Relaxed structures from a DFT study of these cases:
- a C dangling bond (backed by three C, a C on a Si site of the top layer) with P in place of the C near the interface of SiO2 on the polar faces of 4H-SiC (model 4)
- a C dangling bond (backed by three C, a C on a Si site of the top layer) near the interface of SiO2 on the polar faces of 4H-SiC (model 4)

They can include metastable forms and reference structures, such as a clean host or a free molecule. Learned potentials proposed many of the starting structures, and made any amorphous part.

A periodic cell (C91H7O62PSi118, charge +2), relaxed in r2SCAN:
279
Lattice="11.0972 0 0 -0.4268 11.089 0 -0.2095 -0.4619 25.8273" pbc="T T T"
C 8.885 4.121 0.644
C 10.213 9.213 0.556
C 1.644 0.392 0.711
C 9.738 1.122 0.719
C 6.713 1.917 0.69
C 0.761 3.328 0.712
C 7.175 9.963 0.682
C 4.18 10.666 0.743
C 3.768 2.574 0.83
C 5.922 4.715 0.81
C 2.946 5.534 0.78
C -0.044 6.278 0.764
C 8.046 7.031 0.791
C 5.07 7.736 0.827
C 2.181 8.561 0.765
Si 6.315 0.152 1.248
Si 8.92 10.458 1.25
Si 0.351 1.607 1.338
Si 8.451 2.372 1.291
Si 2.478 3.817 1.348
Si 10.593 4.568 1.336
Si 1.679 6.788 1.299
Si 9.769 7.52 1.304
Si 0.803 9.747 1.305
Si 3.348 0.841 1.369
Si 7.629 5.304 1.367
Si 4.645 6.006 1.356
Si 6.771 8.238 1.376
Si 5.445 3.056 1.511
Si 3.841 8.972 1.509
C 6.351 0.129 3.198
C 0.364 1.599 3.236
C 8.472 2.35 3.214
C 10.604 4.559 3.238
C 1.663 6.791 3.222
C 9.765 7.525 3.22
C 0.796 9.726 3.217
C 8.913 10.462 3.184
C 3.355 0.847 3.267
C 2.491 3.814 3.257
C 7.626 5.295 3.265
C 4.657 6.018 3.266
C 6.777 8.257 3.268
C 3.811 8.987 3.349
C 5.478 3.061 3.352
Si 9.751 1.105 3.831
Si -0.052 6.292 3.839
Si 10.185 9.24 3.841
Si 7.204 9.987 3.838
Si 1.643 0.363 3.857
Si 6.782 1.834 3.875
Si 3.76 2.575 3.901
Si 0.783 3.326 3.86
Si 8.905 4.063 3.864
Si 5.927 4.8 3.902
Si 2.933 5.544 3.855
Si 8.063 7.026 3.865
Si 5.087 7.744 3.906
Si 2.076 8.499 3.874
Si 4.23 10.727 3.885
C 9.753 1.105 5.746
C -0.057 6.285 5.745
C 10.184 9.244 5.747
C 1.646 0.366 5.759
C 6.782 1.839 5.778
C 3.776 2.579 5.79
C 0.787 3.323 5.758
C 8.907 4.058 5.765
C 5.927 4.801 5.789
C 2.931 5.545 5.756
C 8.057 7.021 5.765
C 5.076 7.756 5.791
C 2.072 8.504 5.768
C 7.202 9.986 5.751
C 4.224 10.725 5.779
Si 8.057 0.61 6.393
Si 5.073 1.353 6.399
Si 2.065 2.095 6.382
Si 10.181 2.826 6.385
Si 7.208 3.565 6.398
Si 4.211 4.312 6.379
Si 1.219 5.051 6.365
Si 9.335 5.786 6.378
Si 6.351 6.526 6.399
Si 3.358 7.269 6.382
Si 0.364 8.01 6.378
Si 8.478 8.751 6.376
Si 5.502 9.489 6.395
Si 2.508 10.229 6.381
Si 10.607 10.967 6.372
C -0.061 -0.115 8.283
C 8.055 0.611 8.308
C 5.074 1.349 8.315
C 2.07 2.104 8.288
C 10.182 2.824 8.307
C 7.208 3.566 8.312
C 4.216 4.308 8.278
C 1.221 5.049 8.267
C 9.329 5.784 8.283
C 6.338 6.527 8.299
C 3.358 7.269 8.285
C 0.363 8.012 8.285
C 8.473 8.751 8.282
C 5.5 9.489 8.312
C 2.51 10.232 8.288
Si 1.651 0.378 8.876
Si 9.754 1.098 8.932
Si 6.785 1.843 8.923
Si 3.786 2.586 8.868
Si 0.787 3.339 8.897
Si 8.917 4.066 8.928
Si 5.92 4.799 8.892
Si 2.931 5.537 8.865
Si -0.06 6.276 8.883
Si 8.046 7.02 8.888
Si 5.061 7.765 8.914
Si 2.078 8.502 8.889
Si 10.178 9.252 8.89
Si 7.21 9.98 8.932
Si 4.215 10.709 8.919
C 1.653 0.391 10.774
C 3.789 2.581 10.789
C 0.783 3.344 10.826
C 8.921 4.068 10.848
C 5.913 4.797 10.804
C 2.936 5.528 10.758
C -0.054 6.275 10.769
C 8.037 7.019 10.766
C 5.057 7.768 10.82
C 2.08 8.5 10.779
C 10.181 9.259 10.78
C 7.209 9.983 10.847
C 9.747 1.094 10.851
C 6.787 1.842 10.853
C 4.217 10.702 10.862
Si 2.499 3.819 11.341
Si 9.758 7.518 11.337
Si 3.355 0.851 11.355
Si 0.356 1.607 11.416
Si 5.503 3.075 11.365
Si 7.624 5.301 11.42
Si 4.627 6.04 11.398
Si 1.654 6.765 11.362
Si 6.778 8.254 11.437
Si 0.8 9.744 11.365
Si 6.362 0.113 11.489
Si 8.498 2.351 11.497
Si 10.615 4.597 11.501
Si 3.758 8.965 11.489
Si 8.914 10.447 11.52
C 1.687 6.722 13.209
C 9.754 7.513 13.158
C 0.832 9.789 13.212
C 0.352 1.614 13.278
C 7.585 5.292 13.306
C 4.606 6.03 13.274
C 6.785 8.244 13.332
C 6.357 0.117 13.396
C 3.376 0.904 13.407
C 8.491 2.36 13.424
C 5.442 3.047 13.412
C 2.542 3.756 13.351
C 10.633 4.62 13.52
C 3.74 8.954 13.47
P 3.785 2.576 13.634
C 8.923 10.414 13.56
Si 8.112 7.026 13.845
Si 1.591 0.375 13.901
Si 5.866 4.853 13.928
Si 2.93 5.556 13.911
Si 9.782 1.1 14.025
Si 0.773 3.288 14.003
Si -0.004 6.491 13.966
Si 5.103 7.709 13.952
Si 1.893 8.436 13.964
Si 10.338 9.097 13.965
Si 4.239 10.676 14.016
Si 6.82 1.814 14.052
Si 8.858 4.123 14.051
Si 7.152 9.924 14.09
C 0.376 8.021 15.181
O 1.475 0.437 15.537
O 5.66 4.911 15.542
O 2.811 5.446 15.521
O 8.434 6.977 15.453
O 0.875 3.014 15.627
O 5.368 7.497 15.561
O 4.259 10.652 15.644
O 10.05 1.216 15.652
O 6.954 1.911 15.662
O 8.583 4.351 15.664
O 6.764 9.85 15.705
Si 0.455 1.535 16.225
H 0.368 8.073 16.263
Si 8.453 5.748 16.525
Si 5.603 6.214 16.549
Si 5.461 10.191 16.662
Si 2.881 5.498 17.152
Si 6.729 1.847 17.275
O 7.039 6.028 17.321
O 9.788 5.73 17.407
O 1.425 6.096 17.532
O 4.287 6.276 17.488
O 6.268 0.348 17.594
O 5.499 2.847 17.554
O 0.572 1.46 17.797
O 4.872 9.168 17.78
O 3.193 4.097 17.885
O 8.021 2.048 18.229
Si -0.033 6.209 18.267
O -0.364 7.766 18.573
Si 4.46 3.414 18.66
O 10.491 10.381 19.146
Si 0.236 0.867 19.27
Si 4.578 9.595 19.344
O 3.94 -0.281 19.465
O 3.738 2.264 19.477
O 0.037 5.23 19.567
Si -0.022 8.95 19.63
O 5.396 4.301 19.659
O 10.117 1.783 19.835
Si 8.499 1.982 19.805
O 1.582 9 19.75
O 5.968 9.97 20.011
O 1.589 0.92 20.149
Si 3.209 0.95 20.21
O 2.232 6.46 20.227
O 4.021 8.34 20.202
O 7.923 3.392 20.398
Si 2.515 8.01 20.632
O 7.935 0.765 20.723
Si 1.077 5.443 20.778
Si 6.434 3.891 20.86
O 8.274 9.293 20.945
O 10.581 8.473 21.095
Si 7.07 10.343 21.093
O 1.813 4.145 21.411
O 5.801 2.591 21.576
O 8.56 6.752 21.715
O 3.658 1.069 21.769
Si 9.153 8.255 21.803
O 6.524 5.145 21.871
O 0.388 6.166 22.05
O 2.132 8.207 22.207
Si 4.581 2.156 22.522
O 6.552 10.077 22.608
Si 7.477 6.109 22.745
O 3.802 3.51 22.949
Si 2.457 4.367 22.906
Si 1.388 7.016 23.041
O 2.619 5.95 23.303
O 6.629 7.38 23.376
O 9.186 8.55 23.411
Si 6.246 8.947 23.735
O 5.215 1.537 23.887
O 8.227 5.179 23.887
O 7.661 2.549 24.049
O 4.639 9.036 23.951
O 2.968 -0.338 24.145
O 0.979 1.429 24.109
O 10.128 3.276 24.091
O 1.494 3.919 24.099
O -0.019 10.054 24.075
O 0.334 7.461 24.189
Si 10.375 8.675 24.515
Si 8.654 3.739 24.571
Si 1.468 0.005 24.676
Si 0.474 2.849 24.689
Si 6.278 2.277 24.859
Si 3.465 9.63 24.873
O 7.042 9.464 25.056
O 5.743 3.835 25.221
O 2.455 8.331 25.205
H 9.535 0.671 25.446
H 2.773 5.082 25.516
H -0.258 5.8 25.496
H 7.798 6.569 25.526
H 3.626 2.125 25.563
H 4.802 7.281 25.561

A periodic cell (C91H7O62PSi118, charge +2), relaxed in HSE06:
279
Lattice="11.0972 0 0 -0.4268 11.089 0 -0.2095 -0.4619 25.8273" pbc="T T T"
C 10.214 9.212 0.569
C 1.642 0.393 0.734
C 9.736 1.124 0.736
C 6.709 1.919 0.706
C 0.759 3.33 0.731
C 8.883 4.125 0.663
C 7.173 9.962 0.68
C 5.921 4.715 0.823
C 2.944 5.535 0.8
C -0.042 6.282 0.783
C 8.046 7.031 0.811
C 5.068 7.737 0.847
C 2.183 8.565 0.779
C 4.178 10.666 0.766
C 3.768 2.575 0.852
Si 6.316 0.152 1.263
Si 8.449 2.375 1.306
Si 1.68 6.793 1.32
Si 9.769 7.522 1.323
Si 0.802 9.746 1.323
Si 8.918 10.457 1.26
Si 3.347 0.841 1.39
Si 0.349 1.609 1.356
Si 2.476 3.818 1.368
Si 10.592 4.571 1.352
Si 7.626 5.305 1.387
Si 4.645 6.005 1.374
Si 6.77 8.241 1.392
Si 5.444 3.057 1.531
Si 3.84 8.972 1.531
C 6.352 0.129 3.208
C 8.471 2.352 3.225
C 1.663 6.793 3.238
C 9.765 7.526 3.234
C 0.795 9.726 3.231
C 8.911 10.462 3.192
C 3.355 0.848 3.284
C 0.363 1.6 3.25
C 2.49 3.814 3.273
C 10.603 4.56 3.251
C 7.625 5.295 3.281
C 4.657 6.018 3.28
C 6.777 8.259 3.281
C 5.478 3.061 3.369
C 3.81 8.988 3.368
Si 9.749 1.105 3.839
Si -0.052 6.293 3.849
Si 7.204 9.988 3.848
Si 1.641 0.363 3.868
Si 6.782 1.834 3.886
Si 3.759 2.575 3.913
Si 0.782 3.326 3.87
Si 8.905 4.063 3.875
Si 5.926 4.799 3.915
Si 2.933 5.544 3.866
Si 8.063 7.027 3.875
Si 5.087 7.743 3.916
Si 2.076 8.501 3.887
Si 10.184 9.241 3.851
Si 4.231 10.729 3.896
C 1.646 0.367 5.767
C 9.752 1.104 5.751
C 6.782 1.838 5.785
C 3.776 2.579 5.799
C 0.786 3.323 5.766
C 8.907 4.057 5.772
C 5.927 4.801 5.798
C 2.931 5.545 5.764
C -0.057 6.286 5.752
C 8.057 7.021 5.772
C 5.076 7.756 5.799
C 2.072 8.504 5.777
C 10.183 9.245 5.753
C 7.202 9.987 5.757
C 4.225 10.726 5.788
Si 8.057 0.61 6.398
Si 5.073 1.353 6.406
Si 2.065 2.096 6.387
Si 10.181 2.825 6.39
Si 7.208 3.565 6.403
Si 4.211 4.311 6.384
Si 1.219 5.05 6.369
Si 9.335 5.785 6.381
Si 6.351 6.526 6.404
Si 3.359 7.269 6.386
Si 0.363 8.011 6.381
Si 8.477 8.752 6.379
Si 5.503 9.489 6.399
Si 2.509 10.23 6.385
Si 10.606 10.968 6.376
C -0.061 -0.114 8.283
C 8.055 0.611 8.309
C 5.075 1.349 8.318
C 2.071 2.105 8.29
C 10.182 2.822 8.308
C 7.209 3.565 8.314
C 4.216 4.306 8.28
C 1.222 5.048 8.267
C 9.329 5.783 8.283
C 6.338 6.527 8.299
C 3.359 7.269 8.285
C 0.363 8.012 8.285
C 8.473 8.751 8.282
C 5.501 9.489 8.313
C 2.511 10.232 8.289
Si 1.651 0.378 8.872
Si 9.754 1.097 8.93
Si 6.786 1.843 8.922
Si 3.786 2.585 8.867
Si 0.786 3.339 8.896
Si 8.918 4.065 8.926
Si 5.921 4.798 8.889
Si 2.931 5.536 8.861
Si -0.06 6.275 8.877
Si 8.045 7.02 8.882
Si 5.061 7.765 8.911
Si 2.079 8.502 8.884
Si 10.177 9.252 8.885
Si 7.21 9.979 8.93
Si 4.216 10.707 8.919
C 1.653 0.391 10.766
C 9.747 1.092 10.847
C 6.789 1.841 10.848
C 3.79 2.58 10.79
C 0.782 3.344 10.82
C 8.922 4.067 10.843
C 5.914 4.797 10.798
C 2.937 5.527 10.75
C -0.053 6.273 10.76
C 8.037 7.019 10.758
C 5.058 7.768 10.815
C 2.081 8.5 10.771
C 10.181 9.26 10.771
C 7.21 9.983 10.841
C 4.218 10.7 10.857
Si 3.355 0.846 11.347
Si 2.496 3.821 11.332
Si 1.655 6.764 11.348
Si 9.759 7.518 11.321
Si 0.357 1.607 11.404
Si 5.508 3.075 11.358
Si 7.626 5.301 11.409
Si 4.627 6.039 11.387
Si 6.779 8.254 11.427
Si 0.8 9.744 11.351
Si 6.363 0.112 11.481
Si 8.499 2.35 11.49
Si 10.617 4.597 11.495
Si 3.758 8.963 11.481
Si 8.914 10.445 11.515
C 9.755 7.512 13.138
C 1.691 6.718 13.192
C 0.834 9.792 13.194
C 0.353 1.613 13.263
C 2.545 3.752 13.336
C 7.586 5.291 13.292
C 4.606 6.028 13.26
C 6.785 8.243 13.319
C 6.358 0.116 13.386
C 3.379 0.906 13.393
C 8.493 2.36 13.415
C 5.441 3.045 13.399
C 10.638 4.623 13.505
C 3.736 8.951 13.457
C 8.925 10.41 13.547
P 3.788 2.574 13.565
Si 8.114 7.025 13.826
Si 1.593 0.376 13.883
Si 5.867 4.853 13.909
Si 2.932 5.551 13.897
Si -0.002 6.493 13.942
Si 5.103 7.707 13.934
Si 1.891 8.434 13.939
Si 10.341 9.095 13.942
Si 9.785 1.097 14.008
Si 6.821 1.814 14.042
Si 0.774 3.284 13.986
Si 8.863 4.126 14.035
Si 4.241 10.673 14
Si 7.15 9.922 14.077
C 0.378 8.021 15.152
O 8.448 6.979 15.43
O 1.48 0.438 15.516
O 5.665 4.912 15.52
O 2.812 5.435 15.504
O 5.37 7.495 15.54
O 10.056 1.207 15.631
O 6.953 1.914 15.649
O 0.874 3.006 15.606
O 8.597 4.361 15.645
O 4.255 10.642 15.625
O 6.756 9.847 15.69
Si 0.457 1.529 16.204
H 0.372 8.073 16.233
Si 8.463 5.756 16.505
Si 5.608 6.214 16.524
Si 5.454 10.188 16.647
Si 2.889 5.491 17.133
Si 6.731 1.842 17.262
O 7.045 6.035 17.291
O 9.792 5.741 17.394
O 5.511 2.847 17.546
O 1.433 6.082 17.519
O 4.293 6.274 17.459
O 6.26 0.347 17.57
O 0.566 1.452 17.775
O 4.866 9.179 17.775
O 3.211 4.097 17.871
O 8.015 2.027 18.226
Si -0.024 6.209 18.252
Si 4.474 3.413 18.649
O -0.343 7.768 18.553
O 10.504 10.378 19.133
Si 0.24 0.865 19.252
Si 4.575 9.598 19.341
O 3.94 -0.28 19.478
O 3.749 2.263 19.46
O 5.409 4.295 19.65
O 0.039 5.239 19.556
Si -0.02 8.947 19.619
O 10.113 1.766 19.818
Si 8.496 1.965 19.8
O 1.58 8.997 19.756
O 5.963 9.968 20.013
O 1.594 0.933 20.126
Si 3.212 0.961 20.205
O 2.229 6.458 20.23
O 4.016 8.339 20.191
O 7.924 3.377 20.387
Si 2.515 8.007 20.631
O 7.933 0.756 20.726
Si 1.069 5.449 20.774
Si 6.444 3.893 20.853
O 8.263 9.292 20.957
O 10.566 8.473 21.075
Si 7.059 10.338 21.102
O 1.789 4.15 21.416
O 5.805 2.604 21.58
O 8.561 6.758 21.733
O 3.656 1.096 21.763
Si 9.152 8.26 21.809
O 6.541 5.149 21.857
O 0.376 6.176 22.039
O 2.132 8.198 22.204
Si 4.582 2.179 22.521
O 6.536 10.066 22.613
Si 7.475 6.111 22.752
O 3.8 3.534 22.928
Si 2.442 4.366 22.905
Si 1.376 7.015 23.032
O 2.592 5.944 23.307
O 6.623 7.379 23.382
O 9.2 8.56 23.412
Si 6.236 8.943 23.747
O 5.208 1.572 23.892
O 8.212 5.178 23.898
O 4.633 9.036 23.979
O 0.953 1.419 24.137
O 7.66 2.553 24.077
O 10.126 3.292 24.115
O 1.505 3.892 24.105
O -0.009 10.049 24.097
O 2.967 -0.335 24.175
O 0.335 7.46 24.189
Si 10.381 8.673 24.524
Si 8.649 3.746 24.59
Si 1.466 0.004 24.702
Si 0.468 2.847 24.707
Si 6.274 2.288 24.878
Si 3.46 9.63 24.901
O 7.03 9.45 25.07
O 2.449 8.338 25.239
O 5.745 3.84 25.252
H 9.537 0.677 25.464
H 2.765 5.082 25.536
H -0.253 5.809 25.516
H 7.798 6.561 25.547
H 3.629 2.122 25.586
H 4.797 7.287 25.583

A periodic cell (C91H7O62PSi118, charge +1, net moment 1 μB), relaxed in HSE06:
279
Lattice="11.0972 0 0 -0.4268 11.089 0 -0.2095 -0.4619 25.8273" pbc="T T T"
C 10.214 9.211 0.568
C 1.643 0.392 0.733
C 9.736 1.123 0.735
C 6.709 1.918 0.704
C 0.76 3.329 0.73
C 8.883 4.123 0.662
C 7.174 9.96 0.681
C 5.921 4.713 0.822
C 2.944 5.533 0.798
C -0.042 6.281 0.781
C 8.046 7.03 0.809
C 5.069 7.736 0.846
C 2.184 8.563 0.778
C 4.179 10.664 0.765
C 3.768 2.573 0.85
Si 6.316 0.15 1.266
Si 8.449 2.373 1.308
Si 1.681 6.791 1.322
Si 9.769 7.52 1.324
Si 0.803 9.745 1.325
Si 8.918 10.456 1.263
Si 3.347 0.84 1.393
Si 0.349 1.607 1.359
Si 2.477 3.816 1.371
Si 10.592 4.57 1.355
Si 7.625 5.303 1.39
Si 4.645 6.004 1.377
Si 6.77 8.239 1.394
Si 5.444 3.056 1.533
Si 3.841 8.97 1.533
C 6.352 0.128 3.206
C 0.364 1.599 3.249
C 8.471 2.35 3.224
C 10.603 4.558 3.25
C 1.664 6.791 3.236
C 9.765 7.524 3.232
C 0.795 9.725 3.229
C 8.912 10.46 3.191
C 3.355 0.846 3.283
C 2.49 3.812 3.271
C 7.625 5.293 3.279
C 4.657 6.016 3.279
C 6.777 8.257 3.279
C 5.478 3.059 3.368
C 3.81 8.986 3.367
Si 9.75 1.103 3.843
Si 1.642 0.362 3.873
Si 6.782 1.832 3.891
Si 3.759 2.573 3.918
Si 0.783 3.324 3.875
Si 8.904 4.061 3.879
Si 5.926 4.798 3.919
Si 2.933 5.542 3.871
Si -0.052 6.292 3.853
Si 8.063 7.025 3.878
Si 5.087 7.742 3.92
Si 2.076 8.499 3.891
Si 10.184 9.239 3.854
Si 7.204 9.986 3.852
Si 4.231 10.727 3.901
C 9.752 1.103 5.748
C -0.057 6.284 5.75
C 1.647 0.366 5.765
C 6.781 1.836 5.784
C 3.776 2.577 5.796
C 0.787 3.32 5.765
C 8.906 4.055 5.77
C 5.927 4.799 5.797
C 2.932 5.542 5.763
C 8.057 7.02 5.77
C 5.076 7.754 5.796
C 2.072 8.503 5.775
C 10.184 9.243 5.75
C 7.202 9.985 5.754
C 4.226 10.725 5.786
Si 8.057 0.609 6.403
Si 5.072 1.352 6.415
Si 2.067 2.095 6.396
Si 10.182 2.823 6.395
Si 7.207 3.563 6.409
Si 4.211 4.307 6.393
Si 1.22 5.048 6.375
Si 9.335 5.783 6.384
Si 6.35 6.523 6.409
Si 3.359 7.266 6.391
Si 0.363 8.009 6.385
Si 8.477 8.75 6.382
Si 5.502 9.487 6.404
Si 2.51 10.229 6.391
Si 10.607 10.967 6.38
C -0.06 -0.115 8.279
C 8.055 0.61 8.306
C 5.074 1.348 8.318
C 2.073 2.104 8.29
C 10.183 2.821 8.304
C 7.208 3.563 8.312
C 4.216 4.302 8.28
C 1.222 5.046 8.264
C 9.329 5.781 8.279
C 6.337 6.523 8.296
C 3.359 7.266 8.282
C 0.363 8.01 8.282
C 8.473 8.749 8.279
C 5.501 9.487 8.309
C 2.512 10.231 8.287
Si 1.653 0.379 8.882
Si 9.754 1.096 8.933
Si 6.783 1.841 8.934
Si 3.787 2.583 8.895
Si 0.788 3.336 8.906
Si 8.917 4.061 8.928
Si 5.919 4.795 8.901
Si 2.932 5.532 8.871
Si -0.059 6.272 8.879
Si 8.044 7.018 8.884
Si 5.061 7.762 8.913
Si 2.08 8.501 8.886
Si 10.178 9.252 8.886
Si 7.209 9.979 8.932
Si 4.216 10.708 8.93
C 2.936 5.52 10.747
C 1.658 0.391 10.762
C 9.748 1.091 10.844
C 6.786 1.841 10.842
C 3.791 2.577 10.796
C 0.785 3.342 10.814
C 8.921 4.066 10.838
C 5.913 4.791 10.794
C -0.054 6.271 10.756
C 8.036 7.017 10.755
C 5.057 7.764 10.812
C 2.081 8.498 10.767
C 10.181 9.259 10.767
C 7.209 9.982 10.839
C 4.217 10.699 10.849
Si 1.66 6.758 11.344
Si 9.759 7.516 11.317
Si 0.802 9.749 11.348
Si 3.36 0.855 11.398
Si 0.364 1.606 11.404
Si 5.496 3.067 11.409
Si 2.505 3.807 11.379
Si 7.619 5.297 11.406
Si 4.626 6.03 11.387
Si 6.777 8.253 11.425
Si 6.357 0.116 11.479
Si 8.494 2.347 11.486
Si 10.619 4.591 11.49
Si 3.759 8.966 11.476
Si 8.914 10.445 11.513
C 9.752 7.514 13.132
C 1.688 6.719 13.186
C 0.829 9.79 13.189
C 0.358 1.614 13.263
C 2.535 3.761 13.317
C 7.588 5.295 13.289
C 4.604 6.022 13.26
C 6.782 8.244 13.316
C 6.352 0.12 13.385
C 3.375 0.891 13.357
C 8.496 2.36 13.41
C 5.455 3.049 13.368
C 10.634 4.625 13.497
C 3.735 8.946 13.45
C 8.923 10.411 13.541
P 3.783 2.575 13.845
Si 8.112 7.026 13.817
Si 1.616 0.378 13.874
Si 5.867 4.83 13.899
Si 2.921 5.532 13.885
Si -0.004 6.492 13.93
Si 5.097 7.7 13.926
Si 1.889 8.432 13.926
Si 10.341 9.097 13.933
Si 9.79 1.1 13.998
Si 6.808 1.836 14.027
Si 0.791 3.297 13.974
Si 8.865 4.127 14.022
Si 4.217 10.681 13.984
Si 7.143 9.929 14.068
C 0.376 8.019 15.144
O 8.448 6.984 15.424
O 1.481 0.439 15.513
O 5.672 4.914 15.516
O 2.815 5.456 15.505
O 5.369 7.501 15.537
O 10.054 1.203 15.626
O 6.956 1.913 15.645
O 0.864 3.015 15.602
O 8.604 4.364 15.64
O 4.248 10.631 15.617
O 6.759 9.852 15.688
Si 0.457 1.533 16.185
H 0.372 8.072 16.225
Si 8.465 5.758 16.492
Si 5.613 6.215 16.511
Si 5.449 10.19 16.629
Si 2.898 5.499 17.123
Si 6.729 1.839 17.248
O 7.05 6.039 17.286
O 9.792 5.748 17.391
O 1.443 6.093 17.528
O 4.305 6.272 17.462
O 6.243 0.35 17.564
O 5.525 2.858 17.557
O 0.561 1.456 17.763
O 4.869 9.183 17.772
O 3.21 4.107 17.877
O 8.012 2.011 18.224
Si -0.021 6.214 18.241
Si 4.476 3.424 18.644
O -0.344 7.771 18.559
O 10.504 10.383 19.134
Si 0.24 0.872 19.236
Si 4.575 9.608 19.33
O 3.936 -0.274 19.474
O 3.755 2.273 19.464
O 0.042 5.247 19.552
Si -0.02 8.952 19.617
O 5.404 4.304 19.658
O 10.113 1.768 19.815
Si 8.495 1.961 19.791
O 1.579 9.002 19.759
O 5.957 9.982 20.016
O 1.593 0.943 20.117
Si 3.211 0.97 20.197
O 2.239 6.464 20.235
O 4.018 8.352 20.19
O 7.92 3.373 20.383
Si 2.519 8.015 20.629
O 7.941 0.756 20.734
Si 6.443 3.893 20.849
Si 1.072 5.457 20.767
O 8.253 9.284 20.955
O 10.565 8.485 21.078
Si 7.057 10.34 21.101
O 1.788 4.156 21.413
O 5.804 2.61 21.585
O 8.57 6.757 21.738
O 3.652 1.101 21.759
Si 9.152 8.263 21.808
O 6.548 5.148 21.857
O 0.379 6.183 22.034
O 2.137 8.204 22.205
Si 4.577 2.181 22.519
O 6.538 10.066 22.614
Si 7.481 6.109 22.752
O 3.791 3.533 22.933
Si 2.436 4.369 22.903
Si 1.377 7.021 23.029
O 2.592 5.947 23.305
O 6.627 7.377 23.381
O 9.199 8.567 23.412
Si 6.238 8.941 23.747
O 5.204 1.572 23.891
O 8.217 5.175 23.898
O 4.634 9.033 23.977
O 0.967 1.423 24.136
O 7.657 2.552 24.075
O 10.123 3.278 24.115
O 1.491 3.902 24.099
O -0.012 10.055 24.097
O 2.968 -0.34 24.173
O 0.334 7.465 24.184
Si 10.38 8.677 24.525
Si 8.649 3.741 24.593
Si 1.469 0.004 24.704
Si 0.468 2.846 24.708
Si 6.27 2.286 24.878
Si 3.461 9.626 24.902
O 7.03 9.448 25.07
O 2.449 8.335 25.237
O 5.745 3.84 25.251
H 9.537 0.675 25.464
H 2.766 5.08 25.535
H -0.252 5.807 25.515
H 7.798 6.56 25.546
H 3.628 2.121 25.585
H 4.797 7.284 25.582
